Relaxed point defects in Cs2SmLaS4 (Pmma)

Each is one defect in a periodic cell, named by the atoms that it adds and removes. Nearby atoms may have rearranged, and its site needn't be the most stable one. Unless it was free, the lattice is the bulk crystal's, which may come from another functional.

One interstitial Sm atom (Cs16La8S32Sm9, charge +3), loosely relaxed in r2SCAN:
65
Lattice="0 8.5021 -7.3686 0 -8.5021 -7.3686 -16.1497 0 0" pbc="T T T"
S -10.556 1.3 -13.096
Sm -13.195 0.562 -12.793
S -6.649 0.037 -12.386
S -1.511 0.169 -12.443
Cs -11.534 -1.649 -11.287
La -16.123 -1.929 -11.187
La -7.883 -2.173 -11.081
La -0.145 2.355 -11.141
La -8.214 2.022 -10.998
S -14.316 0.289 -10.352
Cs -3.979 -4.189 -9.893
S -14.579 -4.004 -9.881
Cs -4.037 0.105 -9.938
Cs -4.108 4.334 -9.889
S -9.565 -4.17 -9.769
S -14.662 4.373 -9.849
S -9.554 4.215 -9.736
S -9.427 -0.118 -9.568
Cs -12.05 -6.265 -8.767
S -1.487 -6.158 -8.654
S -1.441 -1.865 -8.707
S -6.413 -2.146 -8.552
Cs -11.995 2.097 -8.641
S -6.528 2.074 -8.632
S -1.472 2.271 -8.619
Cs -12.024 6.379 -8.633
S -1.495 6.486 -8.592
S -6.586 6.389 -8.491
S -6.785 -6.418 -8.392
Cs -12.075 -2.237 -8.059
Sm -0.065 -3.958 -7.517
Sm -16.146 4.326 -7.49
Sm -7.922 -4.058 -7.446
Sm -7.974 4.15 -7.372
Sm -7.929 0.007 -7.285
Sm -0.086 0.167 -7.294
Sm -8.232 8.341 -7.34
S -14.709 -6.091 -6.362
S -14.667 2.218 -6.317
S -14.448 6.803 -6.273
Cs -4.138 -6.292 -6.206
S -14.735 -1.934 -6.228
S -9.459 2.021 -6.165
Cs -4.02 2.193 -6.206
S -9.483 6.116 -6.197
Cs -4.045 6.449 -6.173
S -9.459 -2.149 -6.122
Cs -4.021 -2.03 -6.139
Cs -12.034 3.78 -5.166
S -1.515 -4.07 -5.087
S -1.393 4.45 -5.065
S -6.678 -4.365 -4.972
S -1.502 0.178 -4.995
Cs -12.058 -0.033 -4.89
S -6.478 -0.011 -4.856
S -6.468 4.183 -4.933
Cs -12.054 -4.142 -4.774
La -16.091 2.314 -3.751
La -0.001 -1.972 -3.72
La -8.019 -2.172 -3.639
La -8.035 2.095 -3.628
S -9.604 -0.028 -2.42
Cs -4.107 0.124 -2.385
S -14.656 0.16 -2.447
Sm -0.181 0.174 -0.191

One interstitial Sm atom (Cs16La8S32Sm9, charge +2, atomic moments summing to 0.5 μB), relaxed in r2SCAN:
65
Lattice="0 8.5021 -7.3686 0 -8.5021 -7.3686 -16.1497 0 0" pbc="T T T"
S -10.489 1.309 -13.162
Sm -13.211 0.506 -12.852
S -6.651 0.039 -12.389
S -1.469 0.168 -12.443
Cs -11.547 -1.601 -11.295
La -16.124 -1.961 -11.156
La -7.892 -2.169 -11.086
La -0.121 2.36 -11.111
La -8.231 2.028 -11.024
S -14.36 0.257 -10.364
Cs -3.959 -4.203 -9.88
S -14.57 -4.039 -9.856
Cs -4.014 0.115 -9.94
Cs -4.078 4.35 -9.874
S -9.567 -4.165 -9.777
S -14.63 4.386 -9.832
S -9.56 4.225 -9.746
S -9.424 -0.108 -9.578
Cs -12.082 -6.26 -8.752
S -1.483 -6.183 -8.655
S -1.482 -1.892 -8.682
Cs -12.034 2.09 -8.681
S -6.422 -2.141 -8.559
S -6.536 2.079 -8.643
S -1.478 2.284 -8.6
Cs -12.047 6.407 -8.622
S -1.478 6.503 -8.593
S -6.597 6.4 -8.501
S -6.784 -6.407 -8.403
Cs -12.108 -2.242 -8.065
Sm -0.024 -8.315 -7.522
Sm -0.072 -4.003 -7.491
Sm -16.117 4.393 -7.46
Sm -7.933 -4.054 -7.449
Sm -7.977 4.165 -7.382
Sm -7.935 0.02 -7.289
Sm -0.09 0.16 -7.315
Sm -8.262 8.37 -7.338
S -14.704 -6.026 -6.276
S -14.67 2.198 -6.308
Cs -4.099 -6.303 -6.216
S -14.74 -1.93 -6.222
S -9.469 2.039 -6.172
Cs -4.011 2.2 -6.209
S -9.49 6.124 -6.193
Cs -4.007 6.475 -6.196
S -14.478 6.631 -6.22
S -9.47 -2.142 -6.131
Cs -4.014 -2.03 -6.142
Cs -12.078 3.804 -5.166
S -1.551 -4.073 -5.065
S -1.434 4.424 -5.055
S -6.68 -4.361 -4.977
S -1.518 0.169 -5.002
Cs -12.074 -0.023 -4.912
S -6.476 -0.003 -4.857
S -6.471 4.194 -4.936
Cs -12.079 -4.168 -4.781
La -0.007 -1.981 -3.706
La -16.105 2.304 -3.74
La -8.024 -2.161 -3.647
La -8.041 2.098 -3.636
S -14.615 0.155 -2.496
S -9.609 -0.02 -2.438
Cs -4.046 0.117 -2.379

S in place of one Cs atom (Cs15La8S33Sm8, charge +1), relaxed in r2SCAN:
64
Lattice="0 8.5021 -7.3686 0 -8.5021 -7.3686 -16.1497 0 0" pbc="T T T"
Sm -16.092 0.022 -14.71
S -6.531 0.012 -12.336
S -1.404 -0.009 -12.277
Cs -11.996 0.058 -12.232
La -0.009 -2.241 -11.141
La -8.053 -2.113 -11.056
La -0.08 2.273 -11.111
La -8.086 2.13 -11.037
S -14.613 -4.251 -9.826
Cs -4.094 -4.255 -9.825
S -9.572 -4.245 -9.785
S -9.554 -0.013 -9.782
Cs -4.095 0.014 -9.834
S -14.712 4.309 -9.817
S -9.519 4.273 -9.776
Cs -4.105 4.278 -9.834
S -14.469 0.339 -9.56
Cs -12.035 -6.375 -8.577
S -1.46 -6.366 -8.555
Cs -12.013 -2.099 -8.561
S -6.555 -2.124 -8.556
S -1.474 -2.126 -8.631
S -6.553 2.13 -8.554
S -1.479 2.138 -8.558
Cs -12.045 6.251 -8.598
S -1.51 6.463 -8.579
S -6.552 -6.369 -8.55
S -6.541 6.392 -8.537
S -13.332 1.25 -8.045
Sm -0.068 4.389 -7.521
Sm -8.056 -8.496 -7.368
Sm -16.103 -4.225 -7.38
Sm -8.056 -4.246 -7.37
Sm -8.089 0.02 -7.379
Sm -8.074 4.243 -7.374
Sm -0.166 -0.092 -7.344
S -14.532 2.111 -6.564
S -9.554 -6.367 -6.194
Cs -4.072 -6.387 -6.161
S -14.663 -6.34 -6.176
S -14.693 -2.074 -6.229
S -9.547 -2.137 -6.177
Cs -4.101 -2.107 -6.178
S -9.532 2.127 -6.179
Cs -4.083 2.16 -6.173
S -14.646 6.379 -6.191
S -9.555 6.393 -6.191
Cs -4.069 6.393 -6.139
S -6.527 -4.257 -4.975
S -1.527 -4.181 -5.029
Cs -12.003 -0.006 -4.961
S -6.529 0.013 -4.974
S -1.511 0.073 -4.968
Cs -11.988 4.218 -5.04
S -1.397 4.193 -5.012
S -6.521 4.262 -4.965
Cs -12.047 -4.302 -4.786
La -16.142 -2.078 -3.713
La -8.038 -2.128 -3.683
La -8.053 2.133 -3.697
La -0.014 2.1 -3.553
Cs -4.102 0.024 -2.455
S -14.62 0.026 -2.415
S -9.564 -0.004 -2.406

S in place of one Cs atom (Cs15La8S33Sm8, charge +3), loosely relaxed in r2SCAN:
64
Lattice="0 8.5021 -7.3686 0 -8.5021 -7.3686 -16.1497 0 0" pbc="T T T"
S -9.847 1.614 -13.285
S -6.555 -0.025 -12.368
S -1.528 0.009 -12.36
S -10.978 0.773 -11.799
La -7.989 -2.247 -11.231
La -0.015 -2.11 -11.06
La -16.147 2.113 -11.068
La -7.886 2.175 -11.052
S -9.832 0 -10.279
Cs -3.996 0 -9.869
Cs -4.04 -4.271 -9.812
S -14.663 -4.243 -9.773
S -9.594 -4.19 -9.757
S -14.692 0.002 -9.75
S -9.557 4.148 -9.829
Cs -4.006 4.242 -9.849
S -14.663 4.255 -9.763
Cs -12.198 -2.093 -8.66
S -1.515 -6.375 -8.562
S -1.539 -2.122 -8.55
S -6.624 -1.985 -8.624
S -6.569 2.04 -8.566
Cs -12.182 2.13 -8.611
S -1.521 2.129 -8.556
S -6.55 6.283 -8.611
S -1.501 6.381 -8.561
Cs -12.18 -6.415 -8.538
Cs -12.135 6.421 -8.459
S -6.741 -6.352 -8.424
Sm -7.992 -3.989 -7.504
Sm -0.01 -8.49 -7.377
Sm -0.034 -4.239 -7.382
Sm -0.03 0.003 -7.379
Sm -8.082 4.165 -7.401
Sm -0.031 4.235 -7.371
Sm -7.984 8.291 -7.445
Sm -7.979 0.064 -7.144
S -9.484 6.276 -6.252
Cs -4.038 -6.369 -6.18
S -14.721 -6.347 -6.222
S -14.683 -2.127 -6.214
S -9.575 -2.075 -6.249
S -14.683 2.131 -6.202
S -9.581 2.089 -6.182
Cs -4.011 2.106 -6.153
Cs -4.007 6.339 -6.168
S -14.752 6.367 -6.215
Cs -4.025 -2.103 -6.149
S -6.612 -4.236 -5.046
S -1.523 -4.235 -4.964
S -1.528 -0.003 -4.951
S -6.55 4.142 -4.988
S -1.534 4.236 -4.956
Cs -12.181 -4.299 -4.904
Cs -12.153 0.006 -4.921
S -6.57 0.005 -4.887
Cs -12.143 4.396 -4.934
La -8.144 -2.165 -3.682
La -16.136 -2.116 -3.689
La -16.145 2.127 -3.69
La -8.149 2.117 -3.592
S -14.647 0.007 -2.4
S -9.598 -0.048 -2.367
Cs -4.047 0.021 -2.413

S in place of one Cs atom (Cs15La8S33Sm8, charge -1), relaxed in r2SCAN:
64
Lattice="0 8.5021 -7.3686 0 -8.5021 -7.3686 -16.1497 0 0" pbc="T T T"
S -1.566 -0.002 -12.355
S -6.589 -0.003 -12.327
S -10.346 0.044 -11.267
La -8.228 -2.058 -11.102
La -0.023 -2.112 -11.076
La -8.215 2.06 -11.096
La -0.021 2.103 -11.073
Cs -4.071 -0.005 -9.852
S -14.672 -4.256 -9.789
S -9.637 -4.217 -9.779
Cs -4.075 -4.232 -9.839
S -14.728 -0.006 -9.756
S -14.672 4.248 -9.786
S -9.631 4.213 -9.773
Cs -4.075 4.23 -9.837
S -9.611 -0.029 -9.348
Cs -12.196 -2.098 -8.656
Cs -12.185 2.078 -8.663
S -6.552 -6.369 -8.575
S -1.547 -6.374 -8.581
S -6.565 -2.096 -8.575
S -1.555 -2.132 -8.562
S -6.566 2.091 -8.571
S -1.554 2.125 -8.562
S -6.553 6.368 -8.575
S -1.548 6.366 -8.581
Cs -12.148 -6.435 -8.498
Cs -12.147 6.429 -8.5
Sm -0.043 -4.261 -7.381
Sm -8.058 -4.222 -7.383
Sm -0.049 -0.004 -7.389
Sm -8.053 4.222 -7.378
Sm -0.043 4.255 -7.378
Sm -7.924 -0.004 -7.204
S -9.516 -6.31 -6.343
S -9.517 6.305 -6.343
S -14.75 -6.37 -6.219
Cs -4.073 -6.38 -6.153
S -14.682 -2.137 -6.203
S -9.555 -2.118 -6.168
S -14.681 2.127 -6.208
S -9.553 2.116 -6.17
S -14.746 6.363 -6.219
Cs -4.072 6.373 -6.153
Cs -4.051 -2.149 -6.144
Cs -4.05 2.146 -6.143
Cs -12.126 -4.436 -4.954
S -1.557 -4.253 -4.968
S -1.558 -0.004 -4.965
S -1.559 4.243 -4.967
Cs -12.131 4.421 -4.956
S -6.606 -4.293 -4.941
Cs -12.12 -0.002 -4.949
S -6.514 0.002 -4.876
S -6.608 4.291 -4.935
La -8.11 -2.168 -3.651
La -0.025 -2.132 -3.7
La -0.023 2.124 -3.703
La -8.113 2.167 -3.649
S -14.671 -0.004 -2.424
S -9.605 -0.003 -2.422
Cs -4.037 -0.004 -2.424
Sm -8.096 0.001 -0.019
Sm -0.031 -0.006 -0.007

S in place of one Cs atom (Cs15La8S33Sm8, charge -3), relaxed in r2SCAN:
64
Lattice="0 8.5021 -7.3686 0 -8.5021 -7.3686 -16.1497 0 0" pbc="T T T"
S -6.612 0.002 -12.369
S -1.548 -0.005 -12.333
S -11.427 1.408 -11.645
La -8.787 1.952 -11.214
La -8.034 -2.151 -11.085
La -0.021 -2.13 -11.052
La -16.081 2.1 -11.053
Cs -4.024 -4.269 -9.876
Cs -4.11 0.059 -9.898
Cs -4.123 4.151 -9.88
S -14.657 -4.27 -9.762
S -9.572 -4.285 -9.831
S -14.779 -0.051 -9.706
S -14.675 4.28 -9.74
S -9.635 4.347 -9.703
S -9.428 -0.295 -9.55
S -6.396 -6.411 -8.684
Cs -12.105 -2.059 -8.738
S -1.567 -6.396 -8.578
S -6.388 -2.127 -8.605
S -1.592 -2.127 -8.563
Cs -12.114 2.032 -8.584
S -6.59 2.096 -8.585
S -1.551 2.132 -8.569
S -6.471 6.301 -8.615
S -1.567 6.351 -8.563
Cs -12.09 6.445 -8.413
Cs -12.111 -6.55 -8.174
Sm -0.074 -4.254 -7.378
Sm -7.938 -4.223 -7.443
Sm -7.951 -0.014 -7.364
Sm -0.081 0 -7.376
Sm -8.035 4.194 -7.42
Sm -0.046 4.242 -7.368
Sm -0.043 8.491 -7.362
S -9.285 -6.345 -6.632
S -14.846 -6.347 -6.241
S -9.508 -2.152 -6.227
S -14.745 -2.108 -6.215
S -14.714 2.119 -6.171
S -9.531 2.097 -6.18
Cs -4.069 2.088 -6.178
S -14.758 6.348 -6.2
S -9.446 6.332 -6.243
Cs -4.068 6.367 -6.151
Cs -4.111 -6.39 -6.135
Cs -4.058 -2.174 -6.12
S -6.606 -4.314 -4.986
Cs -12.088 0.007 -4.952
S -6.496 4.192 -4.985
S -1.553 4.221 -4.959
S -1.545 -4.268 -4.942
Cs -12.149 -4.099 -4.922
S -6.479 -0.044 -4.91
S -1.56 -0.005 -4.936
Cs -12.075 4.389 -4.935
La -8.054 -2.208 -3.722
La -0.034 -2.139 -3.678
La -8.053 2.094 -3.685
La -0.007 2.115 -3.67
Cs -4.029 -0.056 -2.469
S -9.581 -0.05 -2.466
S -14.654 -0.019 -2.402
Sm -7.983 -0.046 -0.073

S in place of one Cs atom (Cs15La8S33Sm8, charge -2, atomic moments summing to 0.6 μB), loosely relaxed in r2SCAN:
64
Lattice="0 8.5021 -7.3686 0 -8.5021 -7.3686 -16.1497 0 0" pbc="T T T"
Sm -0.034 -0.002 -14.729
S -6.61 -0.006 -12.353
S -1.568 -0.008 -12.341
S -10.963 1.162 -11.971
La -8.105 -2.136 -11.065
La -0.023 -2.124 -11.062
La -8.421 2.004 -11.129
La -16.145 2.102 -11.065
Cs -4.094 0.023 -9.87
S -14.666 -4.266 -9.77
S -9.592 -4.272 -9.798
Cs -4.051 -4.276 -9.845
Cs -4.109 4.198 -9.85
S -14.671 4.257 -9.767
S -14.748 -0.027 -9.739
S -9.61 4.301 -9.727
S -9.471 -0.2 -9.523
Cs -12.082 2.003 -8.779
Cs -12.113 -2.092 -8.677
S -6.51 -6.4 -8.602
S -1.556 -6.387 -8.579
S -6.465 -2.128 -8.585
S -1.574 -2.13 -8.559
S -6.597 2.095 -8.596
S -1.556 2.122 -8.562
S -6.535 6.345 -8.574
S -1.554 6.36 -8.568
Cs -12.137 -6.476 -8.379
Cs -12.107 6.436 -8.427
Sm -0.059 -4.262 -7.371
Sm -7.992 -4.201 -7.405
Sm -0.052 -0.005 -7.379
Sm -8.054 4.203 -7.388
Sm -0.039 4.241 -7.373
Sm -8.066 8.467 -7.397
Sm -7.98 -0.01 -7.327
S -9.441 -6.29 -6.492
S -14.787 -6.353 -6.218
S -14.708 -2.129 -6.207
S -9.533 -2.146 -6.185
S -14.674 2.119 -6.206
S -9.56 2.102 -6.188
Cs -4.072 2.099 -6.165
S -9.471 6.308 -6.237
S -14.758 6.351 -6.207
Cs -4.103 -6.388 -6.142
Cs -4.063 -2.152 -6.124
Cs -4.074 6.358 -6.148
Cs -12.128 -4.264 -4.953
S -6.605 -4.31 -4.958
S -1.564 -4.257 -4.951
Cs -12.097 -0.011 -4.959
S -1.558 -0.006 -4.95
S -6.538 4.213 -4.954
S -1.558 4.225 -4.962
S -6.507 -0.025 -4.882
Cs -12.098 4.376 -4.95
La -8.072 -2.177 -3.693
La -0.028 -2.137 -3.689
La -8.084 2.11 -3.674
La -0.013 2.114 -3.694
S -14.663 -0.017 -2.408
S -9.594 -0.037 -2.432
Cs -4.047 -0.023 -2.438

S in place of one La atom (Cs16La7S33Sm8, charge +1), loosely relaxed in r2SCAN:
64
Lattice="0 8.5021 -7.3686 0 -8.5021 -7.3686 -16.1497 0 0" pbc="T T T"
S -6.552 0.013 -12.329
Cs -12.166 0.061 -12.226
S -1.394 0.453 -12.029
La -8.086 -2.117 -11.055
La -8.122 2.121 -11.052
S -0.544 2.112 -11.025
La -16.086 -2.099 -10.95
S -14.657 -4.3 -9.835
S -9.56 -4.256 -9.8
Cs -4.056 -4.259 -9.828
S -9.597 -0.008 -9.762
Cs -4.142 -0.045 -9.787
S -9.591 4.263 -9.765
Cs -4.142 4.294 -9.784
S -14.556 -0.196 -9.644
S -14.551 4.451 -9.639
S -1.395 2.121 -9.106
Cs -12.048 -6.378 -8.676
S -6.575 -6.375 -8.555
Cs -12.195 2.124 -8.633
S -6.582 2.125 -8.554
S -1.516 -6.384 -8.543
Cs -12.058 -2.222 -8.546
S -1.498 -2.204 -8.494
S -6.576 -2.13 -8.541
S -6.576 6.382 -8.541
S -1.5 6.444 -8.504
Cs -12.058 6.484 -8.541
Sm -8.085 -8.492 -7.372
Sm -16.016 -8.378 -7.441
Sm -16.019 -4.391 -7.444
Sm -8.088 -4.257 -7.373
Sm -16.043 -0.166 -7.375
Sm -8.102 -0.007 -7.366
Sm -8.099 4.259 -7.367
Sm -16.039 4.419 -7.368
S -14.538 -6.38 -6.372
S -14.749 2.123 -6.253
S -9.575 -6.376 -6.201
Cs -4.132 -6.377 -6.182
S -9.573 -2.138 -6.178
S -9.579 2.127 -6.194
Cs -4.072 2.125 -6.205
S -9.567 6.39 -6.177
S -14.691 -2.223 -6.142
Cs -4.092 -2.181 -6.141
Cs -4.083 6.435 -6.14
S -14.681 6.464 -6.135
S -6.558 -4.265 -4.958
S -1.536 -0.083 -5.014
Cs -12.094 -0.002 -4.962
S -6.529 -0.005 -4.987
Cs -12.095 4.253 -4.964
S -6.532 4.261 -4.984
S -1.539 4.325 -5.01
Cs -12.162 -4.312 -4.859
S -1.382 -4.718 -4.655
La -0.086 2.123 -3.797
La -8.084 -2.124 -3.69
La -8.052 2.125 -3.705
La -16.081 -2.155 -3.579
S -14.66 0.047 -2.468
Cs -4.056 0.006 -2.459
S -9.559 0.008 -2.429

S in place of one La atom (Cs16La7S33Sm8, charge +3), loosely relaxed in r2SCAN:
64
Lattice="0 8.5021 -7.3686 0 -8.5021 -7.3686 -16.1497 0 0" pbc="T T T"
Cs -12.126 0.019 -12.296
S -6.57 -0.001 -12.326
S -1.313 0.343 -12.115
La -8.083 -2.136 -11.055
La -8.079 2.13 -11.055
La -0.001 -2.086 -11.048
S -0.02 2.11 -11.006
S -14.807 0.278 -9.943
S -14.797 3.986 -9.929
S -9.606 -4.253 -9.766
Cs -4.038 -4.267 -9.813
S -9.582 0 -9.779
Cs -4.038 0.001 -9.816
Cs -4.037 4.25 -9.821
S -9.586 4.252 -9.775
S -14.668 -4.232 -9.745
S -1.295 2.122 -8.966
Cs -12.135 -2.054 -8.628
Cs -12.133 2.128 -8.614
S -6.582 2.124 -8.552
Cs -12.135 6.301 -8.626
Cs -12.143 -6.377 -8.512
S -6.589 -6.379 -8.54
S -1.459 -6.377 -8.526
S -1.478 -2.158 -8.524
S -6.575 -2.129 -8.541
S -6.576 6.379 -8.541
S -1.481 6.404 -8.524
Sm -16.138 -8.484 -7.355
Sm -8.082 -4.25 -7.369
Sm -16.137 -0.011 -7.39
Sm -8.075 -0.003 -7.368
Sm -16.134 4.262 -7.398
Sm -8.075 4.252 -7.369
Sm -8.082 8.499 -7.367
Sm -16.141 -4.272 -7.347
S -9.57 -6.378 -6.189
S -14.676 -2.11 -6.212
S -9.582 -2.123 -6.199
S -14.706 2.129 -6.218
S -9.566 2.124 -6.2
Cs -4.025 2.126 -6.226
S -14.678 6.357 -6.209
S -9.583 6.373 -6.201
Cs -4.026 -6.374 -6.123
Cs -4.024 -2.206 -6.113
Cs -4.028 6.451 -6.116
S -14.826 -6.381 -5.892
S -6.565 -4.252 -4.965
S -6.55 -0.001 -4.969
S -1.507 -0.03 -5.017
S -6.548 4.25 -4.973
S -1.499 4.279 -5.014
Cs -12.129 -4.273 -4.923
Cs -12.121 0.014 -4.924
Cs -12.116 4.235 -4.928
S -1.315 -4.58 -4.76
La 0.001 -2.169 -3.68
La -8.079 -2.125 -3.687
La -8.08 2.129 -3.686
La -0.018 2.119 -3.7
S -14.66 -0.019 -2.374
S -9.6 -0.002 -2.401
Cs -4.035 0.013 -2.448

S in place of one La atom (Cs16La7S33Sm8, charge -1), relaxed in r2SCAN:
64
Lattice="0 8.5021 -7.3686 0 -8.5021 -7.3686 -16.1497 0 0" pbc="T T T"
S -1.542 0.312 -12.463
S -6.551 0.014 -12.326
Cs -12.215 0.092 -12.209
S -1.325 2.126 -11.37
La -8.051 -2.113 -11.034
La -16.061 -2.021 -10.981
La -8.093 2.124 -11.028
S -14.606 -4.248 -9.899
S -9.544 -4.249 -9.793
Cs -4.003 -4.224 -9.8
S -9.582 -0.011 -9.757
Cs -3.95 0.084 -9.786
Cs -3.955 4.166 -9.785
S -9.586 4.257 -9.755
S -14.515 -0.187 -9.594
S -14.518 4.437 -9.596
Cs -12.049 -6.376 -8.751
S -6.586 -6.378 -8.567
S -1.493 -6.375 -8.599
Cs -12.204 2.125 -8.627
Cs -12.083 -2.24 -8.507
S -1.496 -2.15 -8.529
S -6.543 -2.114 -8.535
S -6.566 2.122 -8.524
S -6.543 6.365 -8.533
S -1.498 6.398 -8.53
Cs -12.083 6.488 -8.509
S -1.575 2.125 -8.199
Sm -15.994 -4.336 -7.486
Sm -8.069 -4.248 -7.369
Sm -16.136 0.013 -7.388
Sm -8.067 -0.008 -7.366
Sm -16.136 4.237 -7.388
Sm -8.065 4.255 -7.368
Sm -8.069 8.498 -7.369
S -14.496 -6.377 -6.488
Cs -4.148 -6.378 -6.251
S -9.559 -6.378 -6.196
S -9.54 -2.145 -6.16
Cs -4.035 -2.137 -6.151
S -14.603 2.126 -6.158
S -9.559 2.125 -6.192
S -9.538 6.393 -6.163
Cs -4.032 6.386 -6.151
S -14.673 -2.223 -6.139
S -14.672 6.472 -6.139
Cs -4.028 2.125 -5.993
S -1.539 -4.563 -5.094
S -6.548 -4.271 -4.959
Cs -12.11 -0.047 -4.984
S -6.551 -0.023 -4.961
Cs -12.107 4.295 -4.983
S -6.547 4.273 -4.964
S -1.509 -0.118 -4.897
S -1.503 4.367 -4.893
Cs -12.215 -4.342 -4.839
La -0.043 2.121 -3.768
La -8.049 -2.148 -3.665
La -8.046 2.128 -3.702
La -16.061 -2.225 -3.612
S -14.603 -0.002 -2.523
S -9.539 -0.004 -2.428
Cs -4.001 -0.029 -2.43
Sm -15.998 0.083 -0.116

S in place of one La atom (Cs16La7S33Sm8, charge -3), loosely relaxed in r2SCAN:
64
Lattice="0 8.5021 -7.3686 0 -8.5021 -7.3686 -16.1497 0 0" pbc="T T T"
Sm -16.112 -0.037 -14.666
S -1.625 -0.273 -12.498
S -6.54 -0.008 -12.33
Cs -12.274 0.036 -12.191
La -8.068 -2.123 -11.059
La -8.05 2.119 -11.057
La -16.127 -2.042 -11.013
Cs -3.789 0.09 -9.918
Cs -3.828 4.102 -9.871
S -14.638 -4.295 -9.757
S -9.546 -4.254 -9.769
S -9.568 0.003 -9.769
S -9.558 4.231 -9.762
Cs -3.928 -4.225 -9.737
S -14.487 -0.214 -9.575
S -14.414 4.437 -9.497
Cs -12.117 -6.422 -8.779
S -6.617 -2.109 -8.571
S -1.507 -2.094 -8.568
Cs -12.232 2.086 -8.588
S -6.57 6.334 -8.554
S -1.507 6.253 -8.557
S -6.552 -6.39 -8.542
S -1.53 -6.427 -8.513
Cs -12.16 -2.295 -8.487
S -6.578 2.101 -8.53
Cs -12.129 6.526 -8.472
S -1.576 2.084 -8.248
Sm -8.053 -4.266 -7.354
Sm -16.14 -0.005 -7.391
Sm -8.112 0 -7.36
Sm -16.112 4.161 -7.377
Sm -8.071 4.234 -7.359
Sm -8.038 8.489 -7.36
Sm -16.123 -4.382 -7.253
S -14.427 -6.516 -6.521
Cs -4.131 -1.72 -6.364
S -9.541 -6.395 -6.196
S -9.557 -2.163 -6.17
S -9.586 2.118 -6.175
Cs -3.971 6.202 -6.201
S -9.539 6.379 -6.179
Cs -3.88 -6.429 -6.074
S -14.647 -2.228 -6.137
S -14.579 2.075 -6.112
S -14.609 6.365 -6.121
Cs -3.965 2.154 -5.983
S -2.042 -3.684 -5.341
S -6.532 -4.251 -4.97
Cs -12.189 -0.109 -4.933
S -6.609 0.014 -4.943
S -1.496 -0.029 -4.875
S -6.575 4.241 -4.943
S -1.483 4.215 -4.865
Cs -12.183 4.268 -4.927
Cs -12.323 -4.421 -4.82
S -0.712 -5.071 -4.581
La -8.061 -2.153 -3.682
La -8.068 2.125 -3.675
La -16.135 -2.33 -3.648
La -16.136 2.072 -3.648
S -14.644 -0.097 -2.464
Cs -3.932 -0.096 -2.408
S -9.526 -0.02 -2.405

S in place of one La atom (Cs16La7S33Sm8, charge -5), relaxed in r2SCAN:
64
Lattice="0 8.5021 -7.3686 0 -8.5021 -7.3686 -16.1497 0 0" pbc="T T T"
S -1.96 -0.358 -13.094
S -6.597 -0.003 -12.366
Cs -12.305 0.155 -12.198
La -8.093 -2.11 -11.055
La -0.119 -1.551 -11.056
La -8.036 2.124 -11.043
S -1.069 0.908 -10.187
Cs -4.011 -0.213 -10.033
Cs -3.339 3.615 -10.037
S -14.598 -4.183 -9.893
S -9.53 -4.265 -9.783
S -9.553 0.013 -9.758
S -9.565 4.233 -9.764
Cs -3.89 -4.148 -9.717
S -14.448 4.51 -9.571
S -14.153 -0.244 -9.476
Cs -12.204 -6.353 -8.775
S -1.44 6.297 -8.785
S -1.537 -6.312 -8.709
S -6.572 -6.387 -8.561
Cs -12.216 2.212 -8.608
S -6.641 6.37 -8.562
Cs -12.097 -2.405 -8.477
S -6.621 -2.127 -8.535
S -1.493 -2.114 -8.498
S -6.568 2.11 -8.505
Cs -12.18 6.611 -8.53
Sm -0.138 0.344 -7.751
S -1.75 2.595 -7.511
Sm -8.052 -4.265 -7.353
Sm -16.069 -4.213 -7.431
Sm -8.086 -0.004 -7.357
Sm -8.076 4.251 -7.37
Sm -16.049 4.471 -7.313
Cs -3.907 5.789 -6.561
S -14.558 -6.406 -6.499
S -9.545 -6.373 -6.19
Cs -3.841 -6.316 -6.194
S -14.492 -2.268 -6.187
S -9.541 -2.16 -6.164
Cs -3.912 -1.983 -6.173
S -9.561 2.137 -6.183
S -14.527 2.288 -6.217
S -9.568 6.396 -6.182
S -14.602 6.633 -6.154
Cs -4.069 2.103 -5.581
S -1.548 -4.035 -5.241
Cs -12.263 -0.01 -5.109
S -6.561 -4.264 -4.963
S -6.623 -0.032 -4.937
S -1.483 0.004 -4.925
S -6.631 4.273 -4.934
Cs -12.239 4.424 -4.935
Cs -12.356 -4.428 -4.813
S -1.476 4.549 -4.67
La -16.069 -2.201 -3.815
La -0.017 2.26 -3.824
La -8.077 -2.154 -3.677
La -8.089 2.12 -3.677
S -14.599 0.079 -2.6
S -9.571 0.005 -2.432
Cs -3.872 -0.14 -2.313
Sm -0.031 0.097 -0.135
Sm -8.073 -0.004 -0.009
